Relaxed structures from a DFT study of the Si-terminated fluorite CoSi2(111) / about 5 Å of melt-quenched TaN / Si-terminated fluorite CoSi2(111) junction

They can include metastable forms and reference structures, such as a clean host or a free molecule. Learned potentials proposed many of the starting structures, and made any amorphous part.

The stack (48 Co, 15 N, 96 Si and 15 Ta atoms), relaxed in r2SCAN under constraints:
174
Lattice="7.5173 0 0 1.8793 9.7653 0 0 0 42" pbc="T T F"
Si 1.879 1.085 6.5
Si 5.638 1.085 6.5
Si 3.759 4.34 6.5
Si 7.517 4.34 6.5
Si 1.879 7.595 6.5
Si 5.638 7.595 6.5
Co 0 0 7.267
Co 3.759 0 7.267
Co 1.879 3.255 7.267
Co 5.638 3.255 7.267
Co 3.759 6.51 7.267
Co 7.517 6.51 7.267
Si 3.759 2.17 8.034
Si 7.517 2.17 8.034
Si 1.879 5.425 8.034
Si 5.638 5.425 8.034
Si 3.759 8.68 8.034
Si 7.517 8.68 8.034
Si 0 0 9.569
Si 3.759 0 9.569
Si 1.879 3.255 9.569
Si 5.638 3.255 9.569
Si 3.759 6.51 9.569
Si 7.517 6.51 9.569
Co 3.759 2.17 10.336
Co 7.517 2.17 10.336
Co 1.879 5.425 10.336
Co 5.638 5.425 10.336
Co 3.759 8.68 10.336
Co 7.517 8.68 10.336
Si 1.879 1.085 11.103
Si 5.638 1.085 11.103
Si 3.759 4.34 11.103
Si 7.517 4.34 11.103
Si 1.879 7.595 11.103
Si 5.638 7.595 11.103
Si 3.759 2.161 12.644
Si 7.524 2.168 12.645
Si 1.883 5.415 12.649
Si 5.645 5.431 12.644
Si 3.77 8.678 12.642
Si 7.532 8.7 12.638
Co 1.882 1.069 13.41
Co 5.642 1.109 13.408
Co 3.779 4.323 13.401
Co 7.506 4.333 13.417
Co 1.885 7.597 13.389
Co 5.664 7.607 13.392
Si 1.885 3.248 14.141
Si 3.778 6.511 14.123
Si 3.773 0.007 14.189
Si 7.508 0.005 14.179
Si 7.527 6.503 14.176
Si 5.645 3.251 14.252
Si 1.878 1.077 15.699
Si 5.624 1.107 15.697
Si 3.8 4.333 15.686
Si 7.494 4.329 15.716
Si 1.866 7.616 15.66
Si 5.699 7.615 15.679
Co 1.875 3.254 16.431
Co 3.806 6.54 16.395
Co 3.794 0.013 16.534
Co 7.551 6.497 16.522
Co 9.325 9.759 16.489
Co 5.631 3.254 16.671
Si 1.975 5.487 17.013
Si 3.73 8.684 16.985
Si 5.599 5.506 17.198
Si 3.737 2.149 17.299
Si 7.503 2.061 17.277
Si 7.508 8.636 17.285
N 3.67 8.738 18.727
Ta 1.808 3.43 18.796
N 2.16 5.401 18.852
N 5.597 5.652 19.013
Ta 7.72 6.226 19.011
N 3.066 1.88 19.084
Ta 5.477 9.756 19.063
N 7.735 2.143 19.195
Ta 6.183 3.638 19.158
Ta 3.721 6.769 19.25
Ta 9.371 9.658 19.522
N 5.486 0.527 19.854
N 1.597 7.613 20.017
N 5.228 8.24 20.627
N 5.291 3.467 20.926
Ta 7.314 8.353 20.932
N 1.207 0.138 21.09
Ta 1.354 2.207 21.155
N 3.608 5.929 21.218
N 7.215 6.208 21.345
Ta 5.282 1.43 21.621
Ta 1.728 6.544 21.871
Ta 5.319 6.717 22.048
N 3.251 1.945 22.09
Ta 3.651 4.039 22.091
Ta 7 4.255 22.068
N 1.566 4.358 22.2
Ta 4.756 9.575 22.224
N 7.178 2.029 22.3
Ta 9.286 9.504 22.74
Si 7.171 8.209 23.663
Si 3.48 8.044 23.905
Si 3.443 1.777 24.007
Si 1.572 4.847 24.049
Si 7.228 1.853 24.108
Si 5.347 4.903 24.056
Co 5.346 0.607 24.518
Co 1.572 7.085 24.472
Co 1.621 0.557 24.643
Co 5.371 7.154 24.553
Co 3.474 3.881 24.734
Co 7.207 3.913 24.809
Si 1.604 2.759 25.495
Si 5.331 2.762 25.498
Si 3.472 6.056 25.466
Si 7.23 6.105 25.454
Si 9.08 9.244 25.464
Si 5.39 9.3 25.47
Si 5.35 0.61 26.917
Si 1.585 7.118 26.908
Si 5.357 7.138 26.947
Si 1.6 0.601 26.959
Si 3.468 3.862 27.029
Si 7.234 3.871 27.064
Co 3.47 6.062 27.722
Co 7.232 6.066 27.736
Co 5.366 9.292 27.741
Co 9.103 9.279 27.71
Co 1.595 2.765 27.763
Co 5.35 2.76 27.76
Si 3.472 1.683 28.512
Si 7.231 1.677 28.512
Si 1.595 4.961 28.51
Si 5.349 4.959 28.508
Si 3.474 8.222 28.506
Si 7.235 8.217 28.515
Si 1.598 2.782 30.046
Si 5.357 2.782 30.046
Si 3.478 6.037 30.046
Si 7.236 6.037 30.046
Si 5.357 9.292 30.046
Si 9.116 9.292 30.046
Co 3.478 1.697 30.813
Co 7.236 1.697 30.813
Co 1.598 4.952 30.813
Co 5.357 4.952 30.813
Co 3.478 8.207 30.813
Co 7.236 8.207 30.813
Si 1.598 0.612 31.58
Si 5.357 0.612 31.58
Si 3.478 3.867 31.58
Si 7.236 3.867 31.58
Si 1.598 7.122 31.58
Si 5.357 7.122 31.58
Si 3.478 1.697 33.115
Si 7.236 1.697 33.115
Si 1.598 4.952 33.115
Si 5.357 4.952 33.115
Si 3.478 8.207 33.115
Si 7.236 8.207 33.115
Co 1.598 0.612 33.882
Co 5.357 0.612 33.882
Co 3.478 3.867 33.882
Co 7.236 3.867 33.882
Co 1.598 7.122 33.882
Co 5.357 7.122 33.882
Si 1.598 2.782 34.649
Si 5.357 2.782 34.649
Si 3.478 6.037 34.649
Si 7.236 6.037 34.649
Si 5.357 9.292 34.649
Si 9.116 9.292 34.649

The stack (48 Co, 15 N, 96 Si and 15 Ta atoms), relaxed in r2SCAN under constraints:
174
Lattice="7.5173 0 0 1.8793 9.7653 0 0 0 42" pbc="T T F"
Si 1.879 1.085 6.5
Si 5.638 1.085 6.5
Si 3.759 4.34 6.5
Si 7.517 4.34 6.5
Si 1.879 7.595 6.5
Si 5.638 7.595 6.5
Co 0 0 7.267
Co 3.759 0 7.267
Co 1.879 3.255 7.267
Co 5.638 3.255 7.267
Co 3.759 6.51 7.267
Co 7.517 6.51 7.267
Si 3.759 2.17 8.034
Si 7.517 2.17 8.034
Si 1.879 5.425 8.034
Si 5.638 5.425 8.034
Si 3.759 8.68 8.034
Si 7.517 8.68 8.034
Si 0 0 9.569
Si 3.759 0 9.569
Si 1.879 3.255 9.569
Si 5.638 3.255 9.569
Si 3.759 6.51 9.569
Si 7.517 6.51 9.569
Co 3.759 2.17 10.336
Co 7.517 2.17 10.336
Co 1.879 5.425 10.336
Co 5.638 5.425 10.336
Co 3.759 8.68 10.336
Co 7.517 8.68 10.336
Si 1.879 1.085 11.103
Si 5.638 1.085 11.103
Si 3.759 4.34 11.103
Si 7.517 4.34 11.103
Si 1.879 7.595 11.103
Si 5.638 7.595 11.103
Si 3.761 2.186 12.639
Si 7.518 2.165 12.627
Si 1.899 5.413 12.632
Si 5.646 5.418 12.632
Si 3.766 8.677 12.641
Si 7.526 8.684 12.64
Co 1.88 1.097 13.391
Co 5.636 1.096 13.404
Co 7.531 4.327 13.398
Co 1.888 7.573 13.412
Co 5.648 7.58 13.414
Co 3.777 4.354 13.465
Si 0.005 0.004 14.142
Si 3.751 0.004 14.149
Si 1.9 3.237 14.195
Si 5.647 3.242 14.202
Si 3.77 6.525 14.226
Si 7.517 6.504 14.171
Si 7.534 4.305 15.578
Si 1.883 1.094 15.67
Si 5.591 1.123 15.682
Si 3.824 4.264 15.72
Si 1.889 7.625 15.657
Si 5.637 7.618 15.667
Co 9.358 9.744 16.45
Co 3.729 0.011 16.464
Co 7.503 6.465 16.547
Co 1.912 3.259 16.57
Co 5.703 3.268 16.62
Co 3.757 6.648 16.674
Si 1.945 5.482 16.893
Si 7.485 8.7 17.002
Si 5.569 5.446 17.102
Si 7.529 1.972 17.196
Si 3.797 2.141 17.316
Si 3.725 8.868 17.285
Ta 7.612 4.223 18.241
N 8.516 6.084 18.398
N 4.769 6.404 18.421
N 7.411 8.611 18.765
N 3.666 9.379 19.05
Ta 3.854 0.066 19.108
Ta 9.173 9.76 19.139
N 7.522 2.104 19.214
Ta 3.008 5.885 19.324
Ta 6.632 6.759 19.318
Ta 5.346 2.783 19.499
N 3.785 4.143 19.707
N 6.543 4.607 19.833
Ta 2.021 3.069 20.055
N 5.448 0.9 20.429
N 5.583 8.259 20.533
N 1.775 8.458 20.765
N 1.74 4.892 21.032
N 3.664 6.608 21.081
Ta 3.731 9.09 21.193
N 7.349 6.732 21.265
N 1.724 1.417 21.417
Ta 7.369 8.866 21.475
Ta 7.204 1.677 21.557
Ta 3.775 1.614 21.709
Ta 7.06 4.618 21.731
N 5.407 3.103 21.764
Ta 3.81 4.605 21.9
Ta 1.797 6.733 22.025
Ta 5.42 6.97 22.232
Si 1.806 2.808 23.511
Si 5.528 9.434 23.465
Si 9.26 9.511 23.471
Si 5.52 2.814 23.631
Si 3.609 6.094 23.985
Si 7.405 6.061 23.951
Co 3.605 8.289 24.059
Co 7.43 8.25 24.111
Co 3.659 1.749 24.338
Co 7.412 1.832 24.295
Co 1.766 4.949 24.267
Co 5.505 4.989 24.3
Si 1.751 0.684 25.076
Si 5.55 0.664 25.107
Si 1.76 7.272 25.12
Si 5.519 7.275 25.112
Si 3.637 3.871 25.169
Si 7.402 3.909 25.181
Si 3.643 1.759 26.638
Si 7.405 1.775 26.618
Si 1.763 5.015 26.632
Si 5.518 5.019 26.645
Si 3.636 8.315 26.567
Si 7.405 8.302 26.592
Co 1.768 7.213 27.349
Co 5.513 7.225 27.338
Co 1.758 0.678 27.367
Co 5.531 0.675 27.373
Co 3.642 3.946 27.41
Co 7.399 3.953 27.415
Si 1.761 2.849 28.154
Si 5.522 2.845 28.152
Si 3.645 6.13 28.153
Si 7.396 6.136 28.151
Si 5.519 9.374 28.159
Si 9.285 9.367 28.163
Si 1.768 0.689 29.686
Si 5.526 0.689 29.686
Si 3.647 3.944 29.686
Si 7.406 3.944 29.686
Si 1.768 7.199 29.686
Si 5.526 7.199 29.686
Co 1.768 2.859 30.454
Co 5.526 2.859 30.454
Co 3.647 6.114 30.454
Co 7.406 6.114 30.454
Co 5.526 9.369 30.454
Co 9.285 9.369 30.454
Si 3.647 1.774 31.221
Si 7.406 1.774 31.221
Si 1.768 5.029 31.221
Si 5.526 5.029 31.221
Si 3.647 8.284 31.221
Si 7.406 8.284 31.221
Si 1.768 2.859 32.755
Si 5.526 2.859 32.755
Si 3.647 6.114 32.755
Si 7.406 6.114 32.755
Si 5.526 9.369 32.755
Si 9.285 9.369 32.755
Co 3.647 1.774 33.523
Co 7.406 1.774 33.523
Co 1.768 5.029 33.523
Co 5.526 5.029 33.523
Co 3.647 8.284 33.523
Co 7.406 8.284 33.523
Si 1.768 0.689 34.29
Si 5.526 0.689 34.29
Si 3.647 3.944 34.29
Si 7.406 3.944 34.29
Si 1.768 7.199 34.29
Si 5.526 7.199 34.29

The stack (48 Co, 15 N, 96 Si and 15 Ta atoms), relaxed in r2SCAN under constraints:
174
Lattice="7.5173 0 0 1.8793 9.7653 0 0 0 42" pbc="T T F"
Si 1.879 1.085 6.5
Si 5.638 1.085 6.5
Si 3.759 4.34 6.5
Si 7.517 4.34 6.5
Si 1.879 7.595 6.5
Si 5.638 7.595 6.5
Co 0 0 7.267
Co 3.759 0 7.267
Co 1.879 3.255 7.267
Co 5.638 3.255 7.267
Co 3.759 6.51 7.267
Co 7.517 6.51 7.267
Si 3.759 2.17 8.034
Si 7.517 2.17 8.034
Si 1.879 5.425 8.034
Si 5.638 5.425 8.034
Si 3.759 8.68 8.034
Si 7.517 8.68 8.034
Si 0 0 9.569
Si 3.759 0 9.569
Si 1.879 3.255 9.569
Si 5.638 3.255 9.569
Si 3.759 6.51 9.569
Si 7.517 6.51 9.569
Co 3.759 2.17 10.336
Co 7.517 2.17 10.336
Co 1.879 5.425 10.336
Co 5.638 5.425 10.336
Co 3.759 8.68 10.336
Co 7.517 8.68 10.336
Si 1.879 1.085 11.103
Si 5.638 1.085 11.103
Si 3.759 4.34 11.103
Si 7.517 4.34 11.103
Si 1.879 7.595 11.103
Si 5.638 7.595 11.103
Si 3.773 2.19 12.63
Si 7.529 2.187 12.633
Si 1.878 5.419 12.637
Si 5.64 5.426 12.623
Si 3.753 8.661 12.645
Si 7.52 8.659 12.643
Co 1.894 1.093 13.377
Co 5.657 1.097 13.373
Co 3.775 4.362 13.42
Co 7.503 4.35 13.416
Co 5.623 7.565 13.442
Co 1.878 7.567 13.453
Si 1.905 9.764 14.141
Si 5.659 9.763 14.112
Si 5.646 3.246 14.206
Si 1.881 3.265 14.157
Si 7.503 6.506 14.234
Si 3.751 6.514 14.277
Si 1.918 1.056 15.646
Si 5.682 1.067 15.605
Si 7.5 4.319 15.673
Si 3.817 4.357 15.658
Si 5.606 7.532 15.734
Si 1.875 7.598 15.736
Co 1.877 3.308 16.434
Co 5.723 9.679 16.36
Co 0.034 0.004 16.462
Co 5.655 3.222 16.587
Co 7.44 6.485 16.61
Co 3.714 6.554 16.755
Si 7.558 2.174 17.113
Si 1.826 5.446 17.108
Si 5.594 5.398 17.236
Si 7.564 8.713 17.172
Si 3.84 8.795 17.208
Si 4.324 1.68 17.589
N 2.729 2.351 17.793
N 8.034 5.71 18.332
Ta 3.624 4.123 18.368
N 7.843 2.209 18.929
N 3.891 9.358 18.937
Ta 7.46 0.034 19.003
Ta 6.102 9.471 19.335
Ta 5.828 2.587 19.57
Ta 1.005 4.175 19.606
Ta 3.68 7.025 19.604
Ta 2.327 1.679 19.661
Ta 7.574 6.962 19.759
N 1.788 7.959 19.931
N 5.627 7.504 19.974
N 3.079 5.149 20.142
N 5.896 0.683 20.175
N 3.373 0.457 21.124
N 7.677 5.441 21.07
N 1.706 2.964 21.348
N 5.349 3.176 21.476
N 3.577 7.273 21.638
Ta 3.482 3.916 21.718
Ta 2.079 8.435 22.028
Ta 7.243 3.684 22.081
Ta 5.212 8.277 22.08
Ta 5.202 1.014 22.182
N 7.39 8.701 22.239
Ta 1.795 1.067 22.416
N 7.284 1.495 22.479
Ta 7.445 6.543 22.81
Si 5.427 5.345 23.841
Si 1.798 5.318 23.942
Si 3.605 2.102 24.121
Si 7.346 8.787 24.14
Si 7.326 2.014 24.236
Si 3.625 8.718 24.199
Co 3.618 4.314 24.559
Co 7.348 4.265 24.648
Co 1.691 7.574 24.666
Co 5.526 7.551 24.667
Co 5.436 1.058 24.914
Co 1.733 1.078 24.957
Si 1.737 3.278 25.539
Si 5.461 3.268 25.536
Si 3.606 6.469 25.487
Si 7.36 6.422 25.567
Si 9.229 9.714 25.637
Si 5.47 9.711 25.652
Si 3.602 4.309 26.997
Si 7.354 4.289 27.022
Si 1.72 7.537 27.033
Si 5.482 7.533 27.036
Si 1.719 1.04 27.207
Si 5.471 1.036 27.177
Co 1.728 3.245 27.829
Co 5.467 3.238 27.828
Co 7.362 6.45 27.831
Co 3.598 6.456 27.797
Co 5.472 9.687 27.901
Co 9.236 9.698 27.887
Si 3.6 2.137 28.621
Si 7.355 2.145 28.616
Si 1.729 5.395 28.618
Si 5.473 5.393 28.611
Si 3.592 8.599 28.621
Si 7.359 8.607 28.622
Si 1.726 3.207 30.154
Si 5.484 3.207 30.154
Si 3.605 6.462 30.154
Si 7.364 6.462 30.154
Si 5.484 9.717 30.154
Si 9.243 9.717 30.154
Co 3.605 2.122 30.921
Co 7.364 2.122 30.921
Co 1.726 5.377 30.921
Co 5.484 5.377 30.921
Co 3.605 8.632 30.921
Co 7.364 8.632 30.921
Si 1.726 1.037 31.688
Si 5.484 1.037 31.688
Si 3.605 4.292 31.688
Si 7.364 4.292 31.688
Si 1.726 7.547 31.688
Si 5.484 7.547 31.688
Si 3.605 2.122 33.223
Si 7.364 2.122 33.223
Si 1.726 5.377 33.223
Si 5.484 5.377 33.223
Si 3.605 8.632 33.223
Si 7.364 8.632 33.223
Co 1.726 1.037 33.99
Co 5.484 1.037 33.99
Co 3.605 4.292 33.99
Co 7.364 4.292 33.99
Co 1.726 7.547 33.99
Co 5.484 7.547 33.99
Si 1.726 3.207 34.757
Si 5.484 3.207 34.757
Si 3.605 6.462 34.757
Si 7.364 6.462 34.757
Si 5.484 9.717 34.757
Si 9.243 9.717 34.757

One of the parted halves (24 Co, 15 N, 48 Si and 15 Ta atoms), relaxed in r2SCAN with the first 36 atoms held:
102
Lattice="7.5173 0 0 1.8793 9.7653 0 0 0 42" pbc="T T F"
Si 1.598 2.782 30.046
Si 5.357 2.782 30.046
Si 3.478 6.037 30.046
Si 7.236 6.037 30.046
Si 5.357 9.292 30.046
Si 9.116 9.292 30.046
Co 3.478 1.697 30.813
Co 7.236 1.697 30.813
Co 1.598 4.952 30.813
Co 5.357 4.952 30.813
Co 3.478 8.207 30.813
Co 7.236 8.207 30.813
Si 1.598 0.612 31.58
Si 5.357 0.612 31.58
Si 3.478 3.867 31.58
Si 7.236 3.867 31.58
Si 1.598 7.122 31.58
Si 5.357 7.122 31.58
Si 3.478 1.697 33.115
Si 7.236 1.697 33.115
Si 1.598 4.952 33.115
Si 5.357 4.952 33.115
Si 3.478 8.207 33.115
Si 7.236 8.207 33.115
Co 1.598 0.612 33.882
Co 5.357 0.612 33.882
Co 3.478 3.867 33.882
Co 7.236 3.867 33.882
Co 1.598 7.122 33.882
Co 5.357 7.122 33.882
Si 1.598 2.782 34.649
Si 5.357 2.782 34.649
Si 3.478 6.037 34.649
Si 7.236 6.037 34.649
Si 5.357 9.292 34.649
Si 9.116 9.292 34.649
N 6.252 5.048 18.361
Ta 1.766 3.226 18.541
N 2.134 5.236 18.472
N 3.546 8.707 18.631
N 7.744 1.903 18.981
N 2.957 1.984 19.298
Ta 6.376 3.355 19.327
Ta 7.778 5.661 19.298
Ta 3.097 6.788 19.318
Ta 2.031 9.661 19.624
Ta 5.071 9.76 19.611
N 5.316 0.339 19.8
N 8.931 7.548 19.866
N 5.257 8.16 20.777
Ta 7.346 8.29 20.911
N 1.508 0.249 21.04
Ta 1.526 2.365 21.038
N 5.25 3.396 20.961
N 3.643 5.928 21.046
N 7.217 6.127 21.341
Ta 5.281 1.369 21.617
Ta 1.753 6.579 21.942
Ta 7.006 4.147 22.014
N 7.271 1.942 22.144
Ta 3.698 4.113 22.133
Ta 5.32 6.626 22.08
N 3.307 2.009 22.221
N 1.619 4.306 22.166
Ta 4.975 9.529 22.456
Ta 1.88 9.502 22.627
Si 7.243 8.202 23.652
Si 3.476 8.026 23.944
Si 7.247 1.835 24.015
Si 1.593 4.812 24.026
Si 3.416 1.828 24.059
Si 5.335 4.9 24.074
Co 5.339 0.594 24.426
Co 1.563 7.064 24.48
Co 5.408 7.173 24.53
Co 1.595 0.55 24.683
Co 3.479 3.891 24.808
Co 7.209 3.885 24.768
Si 9.068 9.254 25.442
Si 5.347 2.741 25.48
Si 1.582 2.753 25.512
Si 3.487 6.061 25.489
Si 7.229 6.079 25.46
Si 5.39 9.304 25.462
Si 5.354 0.609 26.892
Si 1.584 7.118 26.916
Si 5.37 7.141 26.942
Si 1.59 0.605 26.979
Si 7.235 3.868 27.043
Si 3.467 3.867 27.067
Co 5.356 2.754 27.748
Co 3.478 6.077 27.734
Co 7.233 6.055 27.736
Co 5.372 9.299 27.73
Co 9.09 9.277 27.707
Co 1.587 2.77 27.774
Si 3.473 1.685 28.515
Si 7.228 1.672 28.511
Si 1.597 4.968 28.512
Si 5.352 4.953 28.512
Si 3.474 8.233 28.507
Si 7.23 8.207 28.514

One of the parted halves (24 Co and 48 Si atoms), relaxed in r2SCAN with the first 36 atoms held:
72
Lattice="7.5173 0 0 1.8793 9.7653 0 0 0 42" pbc="T T F"
Si 1.879 1.085 6.5
Si 5.638 1.085 6.5
Si 3.759 4.34 6.5
Si 7.517 4.34 6.5
Si 1.879 7.595 6.5
Si 5.638 7.595 6.5
Co 0 0 7.267
Co 3.759 0 7.267
Co 1.879 3.255 7.267
Co 5.638 3.255 7.267
Co 3.759 6.51 7.267
Co 7.517 6.51 7.267
Si 3.759 2.17 8.034
Si 7.517 2.17 8.034
Si 1.879 5.425 8.034
Si 5.638 5.425 8.034
Si 3.759 8.68 8.034
Si 7.517 8.68 8.034
Si 0 0 9.569
Si 3.759 0 9.569
Si 1.879 3.255 9.569
Si 5.638 3.255 9.569
Si 3.759 6.51 9.569
Si 7.517 6.51 9.569
Co 3.759 2.17 10.336
Co 7.517 2.17 10.336
Co 1.879 5.425 10.336
Co 5.638 5.425 10.336
Co 3.759 8.68 10.336
Co 7.517 8.68 10.336
Si 1.879 1.085 11.103
Si 5.638 1.085 11.103
Si 3.759 4.34 11.103
Si 7.517 4.34 11.103
Si 1.879 7.595 11.103
Si 5.638 7.595 11.103
Si 3.768 2.161 12.65
Si 7.527 2.161 12.65
Si 1.889 5.415 12.65
Si 5.648 5.416 12.65
Si 3.768 8.671 12.65
Si 7.527 8.672 12.65
Co 1.888 1.077 13.395
Co 5.646 1.077 13.395
Co 3.768 4.332 13.395
Co 7.526 4.332 13.395
Co 1.888 7.587 13.395
Co 5.648 7.587 13.395
Si 1.887 3.248 14.168
Si 5.645 3.248 14.169
Si 3.767 6.504 14.168
Si 7.525 6.503 14.169
Si 1.887 9.758 14.167
Si 5.646 9.758 14.168
Si 1.89 1.076 15.7
Si 5.649 1.075 15.699
Si 3.769 4.331 15.699
Si 7.528 4.33 15.699
Si 1.89 7.585 15.699
Si 5.649 7.586 15.699
Co 1.889 3.246 16.453
Co 5.648 3.245 16.453
Co 3.769 6.501 16.452
Co 7.528 6.501 16.454
Co 1.89 9.755 16.45
Co 5.648 9.756 16.452
Si 3.768 2.162 17.101
Si 7.527 2.161 17.102
Si 1.889 5.416 17.103
Si 5.648 5.416 17.102
Si 3.769 8.672 17.1
Si 7.527 8.671 17.101

One of the parted halves (24 Co, 15 N, 48 Si and 15 Ta atoms), relaxed in r2SCAN with the first 36 atoms held:
102
Lattice="7.5173 0 0 1.8793 9.7653 0 0 0 42" pbc="T T F"
Si 1.768 0.689 29.686
Si 5.526 0.689 29.686
Si 3.647 3.944 29.686
Si 7.406 3.944 29.686
Si 1.768 7.199 29.686
Si 5.526 7.199 29.686
Co 1.768 2.859 30.454
Co 5.526 2.859 30.454
Co 3.647 6.114 30.454
Co 7.406 6.114 30.454
Co 5.526 9.369 30.454
Co 9.285 9.369 30.454
Si 3.647 1.774 31.221
Si 7.406 1.774 31.221
Si 1.768 5.029 31.221
Si 5.526 5.029 31.221
Si 3.647 8.284 31.221
Si 7.406 8.284 31.221
Si 1.768 2.859 32.755
Si 5.526 2.859 32.755
Si 3.647 6.114 32.755
Si 7.406 6.114 32.755
Si 5.526 9.369 32.755
Si 9.285 9.369 32.755
Co 3.647 1.774 33.523
Co 7.406 1.774 33.523
Co 1.768 5.029 33.523
Co 5.526 5.029 33.523
Co 3.647 8.284 33.523
Co 7.406 8.284 33.523
Si 1.768 0.689 34.29
Si 5.526 0.689 34.29
Si 3.647 3.944 34.29
Si 7.406 3.944 34.29
Si 1.768 7.199 34.29
Si 5.526 7.199 34.29
Ta 7.889 4.291 18.301
N 1.216 5.97 18.299
N 4.69 6.779 18.421
N 7.21 8.814 18.456
N 1.702 0.042 19.076
Ta 6.469 7.021 19.124
Ta 7.19 0.135 19.236
Ta 3.77 0.163 19.192
Ta 3.103 6.033 19.221
N 7.357 2.264 19.382
N 6.398 4.821 19.41
Ta 5.254 2.871 19.647
N 3.733 4.225 19.602
Ta 1.872 3.211 20.191
N 5.418 0.92 20.505
N 5.523 8.44 20.544
N 1.704 8.464 20.649
N 3.626 6.719 21.048
N 1.744 5.022 21.091
N 7.261 6.832 21.123
Ta 3.599 9.21 21.158
Ta 7.075 4.75 21.311
Ta 7.354 8.899 21.518
N 1.759 1.549 21.601
Ta 7.23 1.76 21.603
N 5.529 3.23 21.717
Ta 3.792 1.679 21.777
Ta 3.848 4.701 21.827
Ta 1.755 6.813 22.002
Ta 5.379 7.032 22.188
Si 1.785 2.786 23.488
Si 5.52 9.449 23.491
Si 9.276 9.501 23.484
Si 5.533 2.844 23.643
Si 7.402 5.999 23.83
Si 3.603 6.107 23.962
Co 7.431 8.221 24.071
Co 3.612 8.303 24.075
Co 7.395 1.816 24.322
Co 1.787 4.954 24.291
Co 5.485 5.012 24.296
Co 3.673 1.765 24.365
Si 1.753 0.699 25.084
Si 5.547 0.654 25.113
Si 1.747 7.251 25.111
Si 5.532 7.261 25.093
Si 3.64 3.884 25.184
Si 7.396 3.918 25.156
Si 7.4 1.775 26.628
Si 1.762 5.013 26.631
Si 5.518 5.023 26.634
Si 3.635 8.312 26.554
Si 7.405 8.293 26.579
Si 3.645 1.764 26.656
Co 1.765 7.214 27.347
Co 5.516 7.226 27.331
Co 1.757 0.677 27.37
Co 5.529 0.664 27.38
Co 3.646 3.951 27.422
Co 7.396 3.955 27.407
Si 3.645 6.137 28.148
Si 7.396 6.136 28.149
Si 5.525 2.842 28.152
Si 1.76 2.853 28.154
Si 5.517 9.371 28.159
Si 9.287 9.365 28.163

One of the parted halves (30 Co, 15 N, 60 Si and 15 Ta atoms), relaxed in r2SCAN with the first 36 atoms held:
120
Lattice="7.5173 0 0 1.8793 9.7653 0 0 0 42" pbc="T T F"
Si 1.879 1.085 6.5
Si 5.638 1.085 6.5
Si 3.759 4.34 6.5
Si 7.517 4.34 6.5
Si 1.879 7.595 6.5
Si 5.638 7.595 6.5
Co 0 0 7.267
Co 3.759 0 7.267
Co 1.879 3.255 7.267
Co 5.638 3.255 7.267
Co 3.759 6.51 7.267
Co 7.517 6.51 7.267
Si 3.759 2.17 8.034
Si 7.517 2.17 8.034
Si 1.879 5.425 8.034
Si 5.638 5.425 8.034
Si 3.759 8.68 8.034
Si 7.517 8.68 8.034
Si 0 0 9.569
Si 3.759 0 9.569
Si 1.879 3.255 9.569
Si 5.638 3.255 9.569
Si 3.759 6.51 9.569
Si 7.517 6.51 9.569
Co 3.759 2.17 10.336
Co 7.517 2.17 10.336
Co 1.879 5.425 10.336
Co 5.638 5.425 10.336
Co 3.759 8.68 10.336
Co 7.517 8.68 10.336
Si 1.879 1.085 11.103
Si 5.638 1.085 11.103
Si 3.759 4.34 11.103
Si 7.517 4.34 11.103
Si 1.879 7.595 11.103
Si 5.638 7.595 11.103
Si 3.768 2.193 12.632
Si 7.525 2.186 12.632
Si 1.876 5.415 12.64
Si 5.633 5.424 12.625
Si 3.754 8.669 12.642
Si 7.52 8.665 12.644
Co 1.891 1.098 13.378
Co 5.652 1.104 13.381
Co 7.5 4.344 13.412
Co 3.769 4.36 13.434
Co 1.886 7.567 13.442
Co 5.62 7.57 13.429
Si 0.024 0 14.135
Si 3.775 0.001 14.116
Si 5.641 3.248 14.218
Si 1.875 3.261 14.183
Si 7.506 6.51 14.208
Si 3.755 6.516 14.276
Si 1.921 1.068 15.649
Si 5.679 1.075 15.617
Si 3.786 4.343 15.67
Si 7.487 4.328 15.664
Si 1.88 7.594 15.72
Si 5.61 7.565 15.715
Co 5.717 9.706 16.372
Co 1.915 9.756 16.442
Co 1.831 3.322 16.487
Co 7.442 6.495 16.549
Co 5.634 3.242 16.627
Co 3.733 6.575 16.769
Si 7.532 2.141 17.126
Si 1.837 5.48 17.113
Si 5.597 5.423 17.155
Si 7.557 8.71 17.156
Si 3.844 8.816 17.213
Si 4.272 1.713 17.589
N 2.684 2.425 17.875
N 8.041 5.732 18.298
Ta 3.621 4.175 18.42
N 7.814 2.021 18.964
N 3.892 9.37 18.962
Ta 9.306 9.734 18.995
Ta 6.114 9.489 19.323
Ta 8.164 4.045 19.429
Ta 5.783 2.523 19.572
Ta 3.776 7.101 19.624
Ta 2.31 1.649 19.681
Ta 7.633 6.962 19.762
N 5.708 7.561 20.021
N 1.82 7.931 19.966
N 5.892 0.603 20.231
N 3.575 5.212 20.197
N 7.67 5.309 20.964
N 3.398 0.489 21.159
N 1.707 2.943 21.318
N 5.367 3.056 21.512
N 3.593 7.401 21.64
Ta 3.537 3.876 21.663
Ta 7.283 3.563 22.083
Ta 2.083 8.536 22.085
Ta 5.23 8.315 22.152
Ta 5.237 0.991 22.256
N 7.391 8.721 22.341
Ta 1.899 1.112 22.507
N 7.327 1.398 22.582
Ta 7.465 6.529 22.632
Si 5.47 5.37 23.699
Si 1.774 5.361 23.876
Si 3.641 2.007 24.222
Co 3.62 4.282 24.23
Si 7.379 8.735 24.247
Si 7.347 1.928 24.347
Si 3.643 8.743 24.292
Co 7.368 4.246 24.461
Co 5.534 7.515 24.624
Co 1.734 7.56 24.599
Co 5.46 1.016 25.108
Si 3.639 6.414 25.096
Co 1.761 1.037 25.166
Si 5.471 3.294 25.245
Si 1.751 3.277 25.258
Si 7.388 6.39 25.359
Si 5.506 9.586 25.683
Si 9.254 9.612 25.695
